Relaxed surfaces of NbB (Cmcm)

Miller indices refer to the conventional cell with roughly a = 3.3 Å, b = 8.7 Å, c = 3.2 Å. A slab's termination, or an adsorbate's site, needn't be the most stable one. Unless it was free, the lattice is the bulk crystal's, which may come from another functional.

A (010) slab with OH added as an adsorbate (B16HNb16O), relaxed in RPBE with the first 16 atoms held:
34
Lattice="0 6.638 0 -6.3715 -3.319 0 0 0 21.7316" pbc="T T F"
Nb -5.575 0 6.172
Nb -2.389 0 6.172
Nb -5.575 3.319 6.172
Nb -2.389 3.319 6.172
B -3.982 -1.659 6.935
B -3.982 1.659 6.935
B -0.796 1.659 6.935
B -0.796 4.978 6.935
B -5.575 -1.659 7.882
B -5.575 1.659 7.882
B -2.389 1.659 7.882
B -2.389 4.978 7.882
Nb -3.982 0 8.657
Nb -0.796 0 8.657
Nb -3.982 3.319 8.657
Nb -0.796 3.319 8.657
Nb -5.575 -1.66 10.553
Nb -5.575 1.663 10.566
Nb -2.395 1.661 10.571
Nb -2.384 4.98 10.571
B -3.976 -0.011 11.336
B -0.804 0.015 11.345
B -3.975 3.334 11.345
B -0.802 3.308 11.336
B -5.575 0.026 12.256
B -2.391 0 12.311
B -5.575 3.295 12.266
B -2.387 3.319 12.311
Nb -3.973 1.654 13.025
Nb -0.806 4.973 13.025
Nb -4.082 -1.653 13.121
Nb -0.697 1.666 13.121
O -5.575 -1.697 14.765
H -5.575 -0.857 15.255

A (010) slab with OH added as an adsorbate (B16HNb16O), relaxed in RPBE with the first 16 atoms held:
34
Lattice="0 6.638 0 -6.3715 -3.319 0 0 0 21.7316" pbc="T T F"
Nb -5.575 0 6.172
Nb -2.389 0 6.172
Nb -5.575 3.319 6.172
Nb -2.389 3.319 6.172
B -3.982 -1.659 6.935
B -3.982 1.659 6.935
B -0.796 1.659 6.935
B -0.796 4.978 6.935
B -5.575 -1.659 7.882
B -5.575 1.659 7.882
B -2.389 1.659 7.882
B -2.389 4.978 7.882
Nb -3.982 0 8.657
Nb -0.796 0 8.657
Nb -3.982 3.319 8.657
Nb -0.796 3.319 8.657
Nb -5.568 -1.66 10.569
Nb -5.571 1.66 10.568
Nb -2.395 1.66 10.568
Nb -2.398 4.978 10.569
B -3.983 -0.007 11.347
B -0.798 -0.001 11.315
B -0.797 3.318 11.315
B -3.983 3.328 11.351
B -5.564 -0.006 12.295
B -2.403 -0.006 12.295
B -5.566 3.323 12.295
B -2.401 3.323 12.295
Nb -3.983 1.66 13.049
Nb -0.792 1.658 12.995
Nb -0.803 4.977 12.995
Nb -3.984 -1.662 13.223
O -3.988 -1.695 15.157
H -4.021 -1.84 16.109
